Relaxed structures from a DFT study of these cases:
- (ethylcyclopentadienyl)(pyrrolyl)ruthenium adsorbed on TiN(111), with a full layer of O in the places of the next N, and H on one O in three
- the reaction O-H* + Ru(EtCp)(NC4H4) → O-Ru(EtCp)* + pyrrole (Ru(EtCp)(NC4H4) = (ethylcyclopentadienyl)(pyrrolyl)ruthenium) on TiN(111), with a full layer of O in the places of the next N, and H on one O in three
- the reaction O-H* + Ru(EtCp)(NC4H4) → O-Ru(NC4H4)* + EtCpH (Ru(EtCp)(NC4H4) = (ethylcyclopentadienyl)(pyrrolyl)ruthenium) on TiN(111), with a full layer of O in the places of the next N, and H on one O in three

They can include metastable forms and reference structures, such as a clean host or a free molecule. Learned potentials proposed many of the starting structures, and made any amorphous part.

A slab (C11H17N37O24RuTi48), relaxed in r2SCAN+rVV10 with the first 48 atoms held:
138
Lattice="10.3475 0 0 -5.1737 8.9612 0 0 0 32.5" pbc="T T F"
O 1.725 0 6
O 6.898 0 6
O -0.862 1.494 6
O 4.312 1.494 6
O 1.725 2.987 6
O 6.898 2.987 6
O -0.862 4.481 6
O 4.312 4.481 6
O -3.449 5.974 6
O 1.725 5.974 6
O -0.862 7.468 6
O 4.312 7.468 6
Ti 3.449 0 6.95
Ti 8.623 0 6.95
Ti 0.862 1.494 6.95
Ti 6.036 1.494 6.95
Ti -1.725 2.987 6.95
Ti 3.449 2.987 6.95
Ti 0.862 4.481 6.95
Ti 6.036 4.481 6.95
Ti -1.725 5.974 6.95
Ti 3.449 5.974 6.95
Ti -4.312 7.468 6.95
Ti 0.862 7.468 6.95
N 0 0 8.17
N 5.174 0 8.17
N 2.587 1.494 8.17
N 7.761 1.494 8.17
N 0 2.987 8.17
N 5.174 2.987 8.17
N -2.587 4.481 8.17
N 2.587 4.481 8.17
N 0 5.974 8.17
N 5.174 5.974 8.17
N -2.587 7.468 8.17
N 2.587 7.468 8.17
Ti 1.725 0 9.389
Ti 6.898 0 9.389
Ti -0.862 1.494 9.389
Ti 4.312 1.494 9.389
Ti 1.725 2.987 9.389
Ti 6.898 2.987 9.389
Ti -0.862 4.481 9.389
Ti 4.312 4.481 9.389
Ti -3.449 5.974 9.389
Ti 1.725 5.974 9.389
Ti -0.862 7.468 9.389
Ti 4.312 7.468 9.389
N 0.86 1.496 10.612
N 6.034 1.497 10.613
N -1.72 2.987 10.613
N 3.454 2.987 10.612
N 0.859 4.476 10.613
N 6.035 4.478 10.612
N -1.727 5.977 10.612
N 3.446 5.978 10.612
N -4.308 7.467 10.612
N 0.865 7.467 10.613
N -1.726 8.958 10.611
N 3.446 8.957 10.612
Ti 5.174 0 11.834
Ti 10.345 0 11.831
Ti 2.586 1.494 11.832
Ti 7.76 1.492 11.834
Ti 5.176 2.99 11.85
Ti 2.585 4.479 11.834
Ti 7.761 4.477 11.834
Ti -0.002 5.972 11.834
Ti 5.169 5.973 11.831
Ti 0.002 2.984 11.851
Ti -2.586 7.468 11.851
Ti 2.585 7.468 11.851
N -0.858 1.503 13.068
N 4.315 1.499 13.067
N 1.71 2.987 13.067
N 6.885 2.987 13.067
N -0.858 4.472 13.072
N 4.318 4.468 13.066
N -3.443 5.981 13.062
N 1.731 5.982 13.068
N -0.874 7.465 13.065
N 4.299 7.466 13.067
N 1.731 8.949 13.066
N -3.445 8.952 13.06
Ti 8.664 0.067 14.248
Ti 0.905 1.421 14.244
Ti 6.078 1.425 14.241
Ti 3.369 2.983 14.241
Ti 8.54 2.988 14.247
Ti 6.077 4.552 14.249
Ti 3.493 5.901 14.249
Ti 0.781 7.465 14.244
Ti 5.975 7.463 14.245
Ti 3.477 0.048 14.256
Ti 0.902 4.552 14.251
Ti -1.693 5.921 14.267
O 5.173 0 15.269
O 2.587 1.49 15.27
O 7.759 1.488 15.277
O 2.586 4.474 15.275
O 7.759 4.478 15.272
O 0.001 5.972 15.277
O 5.174 5.974 15.269
O -2.589 7.466 15.344
O 5.174 8.959 15.275
O -0.001 2.984 15.384
O 5.174 2.994 15.378
O 2.588 7.46 15.376
H -0.022 2.987 16.346
H 5.169 3.032 16.342
H 2.574 7.447 16.339
H -2.711 7.48 16.374
H 4.732 1.035 17.104
H 6.866 0.054 17.545
H 2.673 2.72 17.511
H -4.778 8.849 17.499
N -3.087 7.599 17.865
H 0.595 7.687 17.915
C 4.378 1.384 18.065
C 3.259 2.249 18.286
C 1.391 8.313 18.327
C -4.163 8.378 18.253
H 2.245 7.676 18.574
H -1.68 6.405 18.956
C -2.516 7.084 19.016
Ru 2.822 0.276 19.084
C 4.884 0.951 19.332
C 6.095 0.103 19.568
C 3.058 2.342 19.696
C -4.289 8.357 19.668
H 6.905 0.755 19.919
H 2.287 2.912 20.192
C -3.236 7.529 20.157
C 4.051 1.538 20.339
H -5.043 8.861 20.251
H 0.717 8.367 20.386
H -3.033 7.274 21.184
H 4.163 1.402 21.405

A slab (C11H17N37O24RuTi48), relaxed in r2SCAN+rVV10 with the first 48 atoms held:
138
Lattice="10.3475 0 0 -5.1737 8.9612 0 0 0 32.5" pbc="T T F"
O 1.725 0 6
O 6.898 0 6
O -0.862 1.494 6
O 4.312 1.494 6
O 1.725 2.987 6
O 6.898 2.987 6
O -0.862 4.481 6
O 4.312 4.481 6
O -3.449 5.974 6
O 1.725 5.974 6
O -0.862 7.468 6
O 4.312 7.468 6
Ti 3.449 0 6.95
Ti 8.623 0 6.95
Ti 0.862 1.494 6.95
Ti 6.036 1.494 6.95
Ti -1.725 2.987 6.95
Ti 3.449 2.987 6.95
Ti 0.862 4.481 6.95
Ti 6.036 4.481 6.95
Ti -1.725 5.974 6.95
Ti 3.449 5.974 6.95
Ti -4.312 7.468 6.95
Ti 0.862 7.468 6.95
N 0 0 8.17
N 5.174 0 8.17
N 2.587 1.494 8.17
N 7.761 1.494 8.17
N 0 2.987 8.17
N 5.174 2.987 8.17
N -2.587 4.481 8.17
N 2.587 4.481 8.17
N 0 5.974 8.17
N 5.174 5.974 8.17
N -2.587 7.468 8.17
N 2.587 7.468 8.17
Ti 1.725 0 9.389
Ti 6.898 0 9.389
Ti -0.862 1.494 9.389
Ti 4.312 1.494 9.389
Ti 1.725 2.987 9.389
Ti 6.898 2.987 9.389
Ti -0.862 4.481 9.389
Ti 4.312 4.481 9.389
Ti -3.449 5.974 9.389
Ti 1.725 5.974 9.389
Ti -0.862 7.468 9.389
Ti 4.312 7.468 9.389
N 0.86 1.496 10.611
N 6.034 1.498 10.613
N -1.721 2.987 10.612
N 3.453 2.987 10.612
N 0.86 4.477 10.611
N 6.033 4.476 10.613
N -1.726 5.976 10.612
N 3.447 5.978 10.612
N -4.307 7.467 10.613
N 0.867 7.468 10.612
N -1.727 8.956 10.612
N 3.447 8.958 10.612
Ti 5.174 0 11.834
Ti 2.587 1.491 11.832
Ti 7.758 1.493 11.834
Ti 2.588 4.48 11.831
Ti 7.758 4.479 11.834
Ti 0 5.975 11.831
Ti 5.172 5.973 11.835
Ti -5.172 8.958 11.833
Ti 0 2.986 11.851
Ti 5.17 2.988 11.851
Ti -2.586 7.464 11.85
Ti 2.588 7.47 11.852
N -0.859 1.502 13.064
N 4.318 1.503 13.067
N 1.715 2.986 13.06
N 6.889 2.985 13.071
N -0.86 4.469 13.062
N 4.318 4.469 13.068
N -3.444 5.983 13.066
N 1.729 5.982 13.067
N -0.876 7.466 13.066
N 4.298 7.466 13.066
N 1.729 8.948 13.068
N -3.446 8.953 13.067
Ti 3.485 0.068 14.242
Ti 8.661 0.069 14.245
Ti 6.078 1.42 14.249
Ti 3.365 2.985 14.245
Ti 0.888 4.532 14.246
Ti 6.078 4.549 14.248
Ti -1.683 5.9 14.248
Ti 3.487 5.901 14.247
Ti 0.776 7.463 14.249
Ti 5.956 7.463 14.241
Ti 0.891 1.442 14.255
Ti 8.561 2.984 14.266
O 5.168 0 15.275
O 2.584 1.491 15.271
O 7.759 1.49 15.276
O -0.001 2.986 15.341
O 2.584 4.477 15.276
O 7.759 4.478 15.272
O 0 5.969 15.269
O 5.171 5.974 15.277
O 5.173 8.957 15.269
O 5.171 2.986 15.384
O -2.581 7.461 15.379
O 2.58 7.466 15.376
H 5.184 3.002 16.346
H -2.546 7.443 16.342
H 2.575 7.483 16.339
H 0.066 3.087 16.374
H -4.063 8.828 17.108
H 3.589 0.828 17.525
H 2.263 4.21 17.517
H 4.385 7.435 17.548
H 8.937 0.087 17.893
N 0.336 3.356 17.859
C 1.583 0.005 18.071
C 2.887 0.552 18.298
C 1.54 3.907 18.262
C 3.914 8.052 18.318
H 2.938 7.624 18.562
H -1.411 2.721 18.925
C -0.408 3.112 18.999
Ru 1.383 1.907 19.088
C -4.222 8.741 19.336
C 4.788 8.108 19.566
C 3.061 0.682 19.709
C 1.566 4.025 19.677
H 4.954 7.086 19.932
C 0.32 3.518 20.15
H 3.934 1.072 20.209
C 1.868 0.217 20.347
H 2.368 4.433 20.271
H 4.274 8.638 20.373
H -0.015 3.466 21.173
H 1.689 0.187 21.412

A slab (C11H17N37O24RuTi48), relaxed in r2SCAN+rVV10 with the first 48 atoms held:
138
Lattice="10.3475 0 0 -5.1737 8.9612 0 0 0 32.5" pbc="T T F"
O 1.725 0 6
O 6.898 0 6
O -0.862 1.494 6
O 4.312 1.494 6
O 1.725 2.987 6
O 6.898 2.987 6
O -0.862 4.481 6
O 4.312 4.481 6
O -3.449 5.974 6
O 1.725 5.974 6
O -0.862 7.468 6
O 4.312 7.468 6
Ti 3.449 0 6.95
Ti 8.623 0 6.95
Ti 0.862 1.494 6.95
Ti 6.036 1.494 6.95
Ti -1.725 2.987 6.95
Ti 3.449 2.987 6.95
Ti 0.862 4.481 6.95
Ti 6.036 4.481 6.95
Ti -1.725 5.974 6.95
Ti 3.449 5.974 6.95
Ti -4.312 7.468 6.95
Ti 0.862 7.468 6.95
N 0 0 8.17
N 5.174 0 8.17
N 2.587 1.494 8.17
N 7.761 1.494 8.17
N 0 2.987 8.17
N 5.174 2.987 8.17
N -2.587 4.481 8.17
N 2.587 4.481 8.17
N 0 5.974 8.17
N 5.174 5.974 8.17
N -2.587 7.468 8.17
N 2.587 7.468 8.17
Ti 1.725 0 9.389
Ti 6.898 0 9.389
Ti -0.862 1.494 9.389
Ti 4.312 1.494 9.389
Ti 1.725 2.987 9.389
Ti 6.898 2.987 9.389
Ti -0.862 4.481 9.389
Ti 4.312 4.481 9.389
Ti -3.449 5.974 9.389
Ti 1.725 5.974 9.389
Ti -0.862 7.468 9.389
Ti 4.312 7.468 9.389
N 0.86 1.496 10.613
N 6.034 1.497 10.612
N -1.721 2.987 10.612
N 3.454 2.986 10.612
N 0.86 4.477 10.611
N 6.033 4.477 10.613
N -1.728 5.978 10.613
N 3.448 5.977 10.612
N -4.307 7.467 10.613
N 0.867 7.467 10.611
N -1.727 8.957 10.613
N 3.447 8.957 10.612
Ti 2.585 1.493 11.835
Ti 7.76 1.493 11.833
Ti 0.001 2.988 11.847
Ti 5.174 2.986 11.848
Ti 2.588 4.478 11.832
Ti 7.76 4.478 11.834
Ti -0.001 5.975 11.831
Ti 5.173 5.975 11.837
Ti 2.587 7.468 11.849
Ti 0 8.958 11.833
Ti 5.174 8.958 11.836
Ti -2.589 7.468 11.851
N -0.857 1.502 13.067
N 4.315 1.503 13.066
N 1.712 2.984 13.064
N 6.885 2.989 13.066
N -0.858 4.467 13.063
N 4.317 4.47 13.069
N -3.446 5.984 13.069
N 1.73 5.984 13.064
N -0.873 7.468 13.068
N 4.3 7.466 13.068
N -3.443 8.948 13.07
N 1.729 8.948 13.063
Ti 8.656 0.055 14.246
Ti 0.901 1.422 14.25
Ti 6.075 1.428 14.236
Ti 0.901 4.542 14.234
Ti -1.687 5.905 14.243
Ti 3.489 0.067 14.254
Ti 3.366 2.988 14.251
Ti 8.54 2.984 14.251
Ti 6.075 4.549 14.255
Ti 3.484 5.914 14.252
Ti 0.789 7.469 14.255
Ti 5.955 7.466 14.258
O 5.176 0.001 15.269
O 10.344 0.001 15.272
O 2.586 1.492 15.266
O 7.76 1.492 15.257
O -2.585 4.479 15.268
O 2.583 4.479 15.26
O 0 5.967 15.259
O 5.17 5.969 15.274
O -0.001 2.987 15.384
O 5.172 2.983 15.386
O -2.583 7.465 15.386
O 2.583 7.467 15.393
H 0.011 2.998 16.347
H 5.17 2.964 16.349
H -2.552 7.45 16.35
H 2.57 7.472 16.375
H 1.168 5.691 17.102
H 6.418 0.513 17.213
H 9.16 0.385 17.302
H 3.836 5.499 17.474
H -1.121 6.028 17.538
C 7.05 0.441 18.086
C 8.476 0.377 18.138
C 1.679 5.71 18.053
H -0.804 7.621 18.246
C 3.093 5.61 18.252
C -1.198 6.622 18.451
H -2.255 6.707 18.717
Ru 2.403 7.523 19.036
C 1.048 5.847 19.329
N 6.5 0.435 19.354
C 8.811 0.319 19.52
C -0.42 5.973 19.593
C 3.342 5.67 19.657
H -0.827 4.972 19.788
H 9.798 0.27 19.949
H 4.309 5.618 20.132
C 7.572 0.356 20.224
C 2.084 5.812 20.319
H -0.561 6.547 20.513
H 7.413 0.363 21.291
H 1.933 5.894 21.385

A slab (C11H17N37O24RuTi48), relaxed in r2SCAN+rVV10 with the first 48 atoms held:
138
Lattice="10.3475 0 0 -5.1737 8.9612 0 0 0 32.5" pbc="T T F"
O 1.725 0 6
O 6.898 0 6
O -0.862 1.494 6
O 4.312 1.494 6
O 1.725 2.987 6
O 6.898 2.987 6
O -0.862 4.481 6
O 4.312 4.481 6
O -3.449 5.974 6
O 1.725 5.974 6
O -0.862 7.468 6
O 4.312 7.468 6
Ti 3.449 0 6.95
Ti 8.623 0 6.95
Ti 0.862 1.494 6.95
Ti 6.036 1.494 6.95
Ti -1.725 2.987 6.95
Ti 3.449 2.987 6.95
Ti 0.862 4.481 6.95
Ti 6.036 4.481 6.95
Ti -1.725 5.974 6.95
Ti 3.449 5.974 6.95
Ti -4.312 7.468 6.95
Ti 0.862 7.468 6.95
N 0 0 8.17
N 5.174 0 8.17
N 2.587 1.494 8.17
N 7.761 1.494 8.17
N 0 2.987 8.17
N 5.174 2.987 8.17
N -2.587 4.481 8.17
N 2.587 4.481 8.17
N 0 5.974 8.17
N 5.174 5.974 8.17
N -2.587 7.468 8.17
N 2.587 7.468 8.17
Ti 1.725 0 9.389
Ti 6.898 0 9.389
Ti -0.862 1.494 9.389
Ti 4.312 1.494 9.389
Ti 1.725 2.987 9.389
Ti 6.898 2.987 9.389
Ti -0.862 4.481 9.389
Ti 4.312 4.481 9.389
Ti -3.449 5.974 9.389
Ti 1.725 5.974 9.389
Ti -0.862 7.468 9.389
Ti 4.312 7.468 9.389
N 0.859 1.497 10.613
N 6.034 1.496 10.611
N -1.722 2.987 10.612
N 3.452 2.986 10.612
N 0.86 4.476 10.613
N 6.034 4.477 10.611
N -1.728 5.978 10.613
N 3.448 5.976 10.613
N -4.307 7.467 10.614
N 0.867 7.467 10.612
N -1.727 8.958 10.612
N 3.448 8.956 10.611
Ti 2.582 1.492 11.833
Ti 7.761 1.489 11.83
Ti -2.585 4.481 11.834
Ti 2.585 4.478 11.833
Ti -0.002 5.973 11.834
Ti 5.174 5.973 11.835
Ti 0 8.957 11.831
Ti 5.174 8.959 11.836
Ti -0.003 2.988 11.851
Ti 5.173 2.988 11.851
Ti -2.585 7.471 11.852
Ti 2.589 7.466 11.851
N -0.856 1.503 13.068
N 4.315 1.5 13.059
N 1.716 2.985 13.069
N 6.888 2.988 13.061
N -0.857 4.469 13.067
N 4.319 4.471 13.064
N -3.447 5.98 13.071
N 1.729 5.984 13.065
N -0.877 7.466 13.068
N 4.298 7.468 13.068
N -3.444 8.949 13.069
N 1.731 8.95 13.066
Ti 3.489 0.072 14.248
Ti 0.906 1.423 14.25
Ti 6.069 1.44 14.242
Ti 8.538 2.985 14.247
Ti 0.899 4.55 14.241
Ti -1.687 5.899 14.248
Ti 3.492 5.904 14.244
Ti 0.78 7.47 14.243
Ti 5.952 7.466 14.248
Ti 8.661 0.072 14.252
Ti 3.395 2.986 14.253
Ti 6.063 4.531 14.268
O 5.172 -0.001 15.275
O 10.346 0 15.275
O 2.588 1.495 15.276
O 7.756 1.491 15.269
O 5.178 2.981 15.34
O 2.585 4.483 15.266
O 7.759 4.477 15.274
O -0.001 5.972 15.273
O 5.172 5.972 15.277
O -0.007 2.986 15.383
O -2.588 7.467 15.383
O 2.585 7.467 15.378
H -0.046 2.983 16.346
H -2.596 7.456 16.345
H 2.565 7.468 16.341
H 5.284 2.823 16.366
H 2.066 3.339 16.97
H 4.943 0.355 17.571
H 0.953 6.177 17.591
N 5.469 2.409 17.822
H 3.373 5.611 17.776
C 2.009 3.2 18.038
H 1.382 1.066 18.258
C 5.18 1.134 18.28
H 1.816 7.546 18.326
C 1.525 6.499 18.465
C 1.68 1.994 18.726
C 2.755 5.61 18.679
H 6.091 4.21 18.801
C 5.792 3.181 18.923
C 2.377 4.198 18.998
Ru 3.75 2.525 19.13
H 0.863 6.466 19.334
H 3.37 6.009 19.491
C 5.33 1.085 19.692
C 1.85 2.233 20.126
C 5.72 2.393 20.105
H 5.186 0.221 20.32
C 2.27 3.592 20.292
H 1.687 1.518 20.919
H 5.936 2.722 21.109
H 2.488 4.077 21.233

A slab (C11H17N37O24RuTi48), relaxed in r2SCAN+rVV10 with the first 48 atoms held:
138
Lattice="10.3475 0 0 -5.1737 8.9612 0 0 0 32.5" pbc="T T F"
O 1.725 0 6
O 6.898 0 6
O -0.862 1.494 6
O 4.312 1.494 6
O 1.725 2.987 6
O 6.898 2.987 6
O -0.862 4.481 6
O 4.312 4.481 6
O -3.449 5.974 6
O 1.725 5.974 6
O -0.862 7.468 6
O 4.312 7.468 6
Ti 3.449 0 6.95
Ti 8.623 0 6.95
Ti 0.862 1.494 6.95
Ti 6.036 1.494 6.95
Ti -1.725 2.987 6.95
Ti 3.449 2.987 6.95
Ti 0.862 4.481 6.95
Ti 6.036 4.481 6.95
Ti -1.725 5.974 6.95
Ti 3.449 5.974 6.95
Ti -4.312 7.468 6.95
Ti 0.862 7.468 6.95
N 0 0 8.17
N 5.174 0 8.17
N 2.587 1.494 8.17
N 7.761 1.494 8.17
N 0 2.987 8.17
N 5.174 2.987 8.17
N -2.587 4.481 8.17
N 2.587 4.481 8.17
N 0 5.974 8.17
N 5.174 5.974 8.17
N -2.587 7.468 8.17
N 2.587 7.468 8.17
Ti 1.725 0 9.389
Ti 6.898 0 9.389
Ti -0.862 1.494 9.389
Ti 4.312 1.494 9.389
Ti 1.725 2.987 9.389
Ti 6.898 2.987 9.389
Ti -0.862 4.481 9.389
Ti 4.312 4.481 9.389
Ti -3.449 5.974 9.389
Ti 1.725 5.974 9.389
Ti -0.862 7.468 9.389
Ti 4.312 7.468 9.389
N 0.86 1.497 10.612
N 6.034 1.496 10.613
N -1.72 2.986 10.612
N 3.453 2.987 10.612
N 0.859 4.477 10.613
N 6.034 4.477 10.611
N -1.726 5.978 10.612
N 3.446 5.978 10.613
N -4.307 7.467 10.611
N 0.866 7.467 10.613
N -1.726 8.957 10.612
N 3.447 8.956 10.612
Ti 2.586 1.493 11.832
Ti 7.76 1.493 11.835
Ti 0.001 2.986 11.848
Ti 5.174 2.988 11.847
Ti -2.586 4.478 11.832
Ti 2.586 4.478 11.834
Ti -0.001 5.975 11.837
Ti 5.172 5.975 11.832
Ti -2.586 7.467 11.85
Ti 0 8.958 11.835
Ti 5.174 8.958 11.833
Ti 2.585 7.468 11.851
N -0.859 1.503 13.066
N 4.316 1.502 13.067
N 1.712 2.989 13.066
N 6.886 2.983 13.064
N -0.857 4.47 13.069
N 4.315 4.467 13.063
N -3.444 5.984 13.064
N 1.728 5.984 13.069
N -0.874 7.466 13.068
N 4.3 7.468 13.068
N -3.444 8.948 13.063
N 1.73 8.948 13.07
Ti 3.482 0.056 14.246
Ti 0.9 1.427 14.237
Ti 6.075 1.422 14.25
Ti 6.075 4.542 14.234
Ti 3.487 5.905 14.243
Ti 8.663 0.066 14.253
Ti 3.366 2.985 14.251
Ti 8.54 2.987 14.251
Ti 0.901 4.548 14.254
Ti -1.69 5.914 14.252
Ti 0.781 7.466 14.258
Ti 5.964 7.469 14.255
O 0.002 0.001 15.269
O 5.17 0.001 15.272
O 2.586 1.492 15.257
O 7.76 1.492 15.266
O 2.589 4.479 15.268
O 7.757 4.478 15.259
O -0.003 5.969 15.274
O 5.174 5.967 15.26
O -0.002 2.983 15.386
O 5.173 2.987 15.384
O -2.59 7.467 15.393
O 2.59 7.465 15.385
H -0.004 2.965 16.349
H 5.184 2.997 16.347
H 2.621 7.451 16.35
H -2.602 7.469 16.375
H 6.358 5.684 17.096
H 1.262 0.507 17.223
H 4.004 0.365 17.296
H -1.323 5.486 17.471
H 4.111 6.147 17.523
C 6.868 5.699 18.047
C 1.899 0.431 18.092
C 3.325 0.359 18.136
C -2.067 5.594 18.248
H 4.392 7.691 18.344
C 4.005 6.678 18.472
H 2.941 6.732 18.719
Ru -2.751 7.508 19.035
C 6.235 5.834 19.323
N 1.355 0.426 19.364
C 3.666 0.298 19.516
C 4.766 5.958 19.583
H 4.35 4.952 19.717
C -1.819 5.65 19.653
H 4.657 0.242 19.94
H -0.852 5.596 20.13
C 2.432 0.339 20.227
C -3.077 5.794 20.314
H 4.622 6.481 20.532
H 2.28 0.342 21.296
H -3.229 5.876 21.38

A slab (C11H17N37O24RuTi48), relaxed in r2SCAN+rVV10 with the first 48 atoms held:
138
Lattice="10.3475 0 0 -5.1737 8.9612 0 0 0 32.5" pbc="T T F"
O 1.725 0 6
O 6.898 0 6
O -0.862 1.494 6
O 4.312 1.494 6
O 1.725 2.987 6
O 6.898 2.987 6
O -0.862 4.481 6
O 4.312 4.481 6
O -3.449 5.974 6
O 1.725 5.974 6
O -0.862 7.468 6
O 4.312 7.468 6
Ti 3.449 0 6.95
Ti 8.623 0 6.95
Ti 0.862 1.494 6.95
Ti 6.036 1.494 6.95
Ti -1.725 2.987 6.95
Ti 3.449 2.987 6.95
Ti 0.862 4.481 6.95
Ti 6.036 4.481 6.95
Ti -1.725 5.974 6.95
Ti 3.449 5.974 6.95
Ti -4.312 7.468 6.95
Ti 0.862 7.468 6.95
N 0 0 8.17
N 5.174 0 8.17
N 2.587 1.494 8.17
N 7.761 1.494 8.17
N 0 2.987 8.17
N 5.174 2.987 8.17
N -2.587 4.481 8.17
N 2.587 4.481 8.17
N 0 5.974 8.17
N 5.174 5.974 8.17
N -2.587 7.468 8.17
N 2.587 7.468 8.17
Ti 1.725 0 9.389
Ti 6.898 0 9.389
Ti -0.862 1.494 9.389
Ti 4.312 1.494 9.389
Ti 1.725 2.987 9.389
Ti 6.898 2.987 9.389
Ti -0.862 4.481 9.389
Ti 4.312 4.481 9.389
Ti -3.449 5.974 9.389
Ti 1.725 5.974 9.389
Ti -0.862 7.468 9.389
Ti 4.312 7.468 9.389
N 0.86 1.497 10.613
N 6.034 1.497 10.612
N -1.72 2.987 10.613
N 3.454 2.987 10.613
N 0.861 4.477 10.612
N 6.033 4.476 10.613
N -1.728 5.977 10.612
N 3.447 5.976 10.612
N -4.309 7.467 10.612
N 0.866 7.467 10.611
N -1.727 8.957 10.612
N 3.447 8.958 10.611
Ti 0 0 11.833
Ti 5.172 -0.001 11.831
Ti 2.586 1.493 11.833
Ti 7.761 1.495 11.833
Ti 2.587 4.476 11.833
Ti 7.76 4.479 11.835
Ti -0.005 5.973 11.83
Ti 5.172 5.972 11.835
Ti 0.002 2.99 11.851
Ti 5.176 2.985 11.852
Ti -2.589 7.468 11.851
Ti 2.587 7.468 11.85
N -0.86 1.499 13.069
N 4.317 1.504 13.067
N 1.712 2.987 13.067
N 6.885 2.986 13.069
N -0.857 4.467 13.068
N 4.315 4.473 13.071
N -3.442 5.982 13.068
N 1.73 5.979 13.061
N -0.875 7.466 13.066
N 4.3 7.464 13.064
N -3.442 8.95 13.065
N 1.729 8.952 13.06
Ti 3.491 0.067 14.244
Ti 0.905 1.424 14.24
Ti 6.079 1.42 14.246
Ti 3.366 2.99 14.247
Ti 8.54 2.981 14.249
Ti 0.902 4.552 14.249
Ti 6.076 4.55 14.249
Ti 0.8 7.464 14.242
Ti 5.954 7.464 14.244
Ti 8.648 0.043 14.254
Ti -1.68 5.902 14.25
Ti 3.48 5.922 14.267
O 2.587 1.491 15.273
O 7.762 1.488 15.276
O 2.585 4.479 15.273
O 7.76 4.477 15.275
O 0 5.975 15.269
O 5.174 5.972 15.276
O 2.58 7.462 15.341
O -5.171 8.958 15.266
O -0.001 8.959 15.275
O 0.002 2.989 15.384
O 5.173 2.984 15.383
O -2.586 7.467 15.378
H 0.017 3.022 16.346
H 5.169 2.992 16.345
H -2.576 7.48 16.341
H 2.389 7.441 16.366
H 9.613 1.006 16.973
H 2.272 0.559 17.593
H 0.414 8.956 17.566
N 1.934 7.478 17.822
H 5.755 7.699 17.787
C 9.516 1.124 18.041
H 7.978 2.729 18.257
H -2.14 8.095 18.331
C 0.971 8.363 18.278
C -2.904 8.867 18.469
C 8.632 2.009 18.726
C -4.286 8.241 18.687
H 3.179 6.037 18.803
C 2.438 6.812 18.924
C -0.151 0.309 19.003
Ru 2.888 8.91 19.131
H 2.57 0.501 19.335
H -4.244 7.512 19.502
C 0.851 8.257 19.689
C 8.752 1.743 20.127
C 1.788 7.267 20.104
C 9.722 0.704 20.296
H 0.171 8.812 20.315
H 8.213 2.242 20.918
H 1.961 6.915 21.108
H 10.034 0.276 21.238

A slab (C7H12N36O24RuTi48), relaxed in r2SCAN+rVV10 with the first 48 atoms held:
128
Lattice="10.3475 0 0 -5.1737 8.9612 0 0 0 32.5" pbc="T T F"
O 1.725 0 6
O 6.898 0 6
O -0.862 1.494 6
O 4.311 1.494 6
O 1.725 2.987 6
O 6.898 2.987 6
O -0.862 4.481 6
O 4.311 4.481 6
O -3.449 5.974 6
O 1.725 5.974 6
O -0.862 7.468 6
O 4.312 7.468 6
Ti 3.449 0 6.95
Ti 8.623 0 6.95
Ti 0.862 1.494 6.95
Ti 6.036 1.494 6.95
Ti -1.725 2.987 6.95
Ti 3.449 2.987 6.95
Ti 0.862 4.481 6.95
Ti 6.036 4.481 6.95
Ti -1.725 5.974 6.95
Ti 3.449 5.974 6.95
Ti -4.311 7.468 6.95
Ti 0.862 7.468 6.95
N 0 0 8.17
N 5.174 0 8.17
N 2.587 1.494 8.17
N 7.761 1.494 8.17
N 0 2.987 8.17
N 5.174 2.987 8.17
N -2.587 4.481 8.17
N 2.587 4.481 8.17
N 0 5.974 8.17
N 5.174 5.974 8.17
N -2.587 7.468 8.17
N 2.587 7.468 8.17
Ti 1.725 0 9.389
Ti 6.898 0 9.389
Ti -0.862 1.494 9.389
Ti 4.311 1.494 9.389
Ti 1.725 2.987 9.389
Ti 6.898 2.987 9.389
Ti -0.862 4.481 9.389
Ti 4.311 4.481 9.389
Ti -3.449 5.974 9.389
Ti 1.725 5.974 9.389
Ti -0.862 7.468 9.389
Ti 4.312 7.468 9.389
N 0.861 1.495 10.613
N 6.032 1.495 10.614
N -1.718 2.983 10.611
N 3.452 2.985 10.614
N 0.864 4.474 10.612
N 6.034 4.478 10.611
N -1.723 5.976 10.61
N 3.443 5.978 10.612
N -4.311 7.47 10.61
N 0.864 7.467 10.613
N -1.725 8.96 10.61
N 3.443 8.959 10.612
Ti 10.337 0 11.832
Ti 2.584 1.493 11.839
Ti 7.755 1.499 11.844
Ti 5.178 2.995 11.848
Ti 2.594 4.479 11.846
Ti 7.764 4.468 11.818
Ti 0.005 5.966 11.833
Ti 5.161 5.971 11.819
Ti -2.587 7.468 11.842
Ti 0 8.958 11.84
Ti 0.003 2.985 11.85
Ti 2.583 7.469 11.851
N -3.448 5.977 13.04
N -0.862 1.513 13.07
N 4.305 1.482 13.083
N 1.71 2.99 13.071
N 6.883 2.978 13.06
N -0.86 4.478 13.069
N 4.311 4.464 13.061
N 1.742 5.984 13.073
N -0.869 7.472 13.058
N 4.308 7.467 13.072
N 1.733 8.95 13.071
N -3.442 8.956 13.058
Ti 0.9 1.429 14.247
Ti 8.543 2.999 14.238
Ti 6.062 4.523 14.188
Ti 3.5 5.907 14.248
Ti -1.677 5.966 14.25
Ti 0.788 7.467 14.248
Ti 3.452 0.003 14.312
Ti 8.657 0.08 14.251
Ti 6.066 1.416 14.254
Ti 3.367 2.974 14.254
Ti 0.914 4.549 14.254
Ti 6.007 7.505 14.255
O 2.583 1.484 15.275
O 7.755 1.504 15.275
O -2.617 4.532 15.314
O 2.598 4.48 15.277
O -0.001 5.966 15.274
O 5.233 5.969 15.313
O -2.624 7.404 15.287
O -0.006 8.953 15.277
O 5.166 8.959 15.271
O -0.004 2.99 15.378
O 5.178 2.994 15.378
O 2.594 7.468 15.385
H -0.028 2.959 16.34
H 5.208 3.057 16.338
H 2.583 7.475 16.346
Ru -3.426 6.014 16.786
H 8.278 2.826 17.377
H -0.497 4.823 17.728
H -1.433 7.38 18.222
H -0.617 2.384 18.295
C -1.524 2.997 18.308
H -3.968 8.351 18.311
C -2.331 6.799 18.384
C -3.675 7.316 18.415
C -1.186 4.47 18.505
C -2.38 5.373 18.502
H 4.713 6.237 18.546
C 5.793 6.194 18.547
C 6.576 4.994 18.614
H 6.196 3.993 18.75
H 8.209 2.62 19.128
H -0.66 4.598 19.459
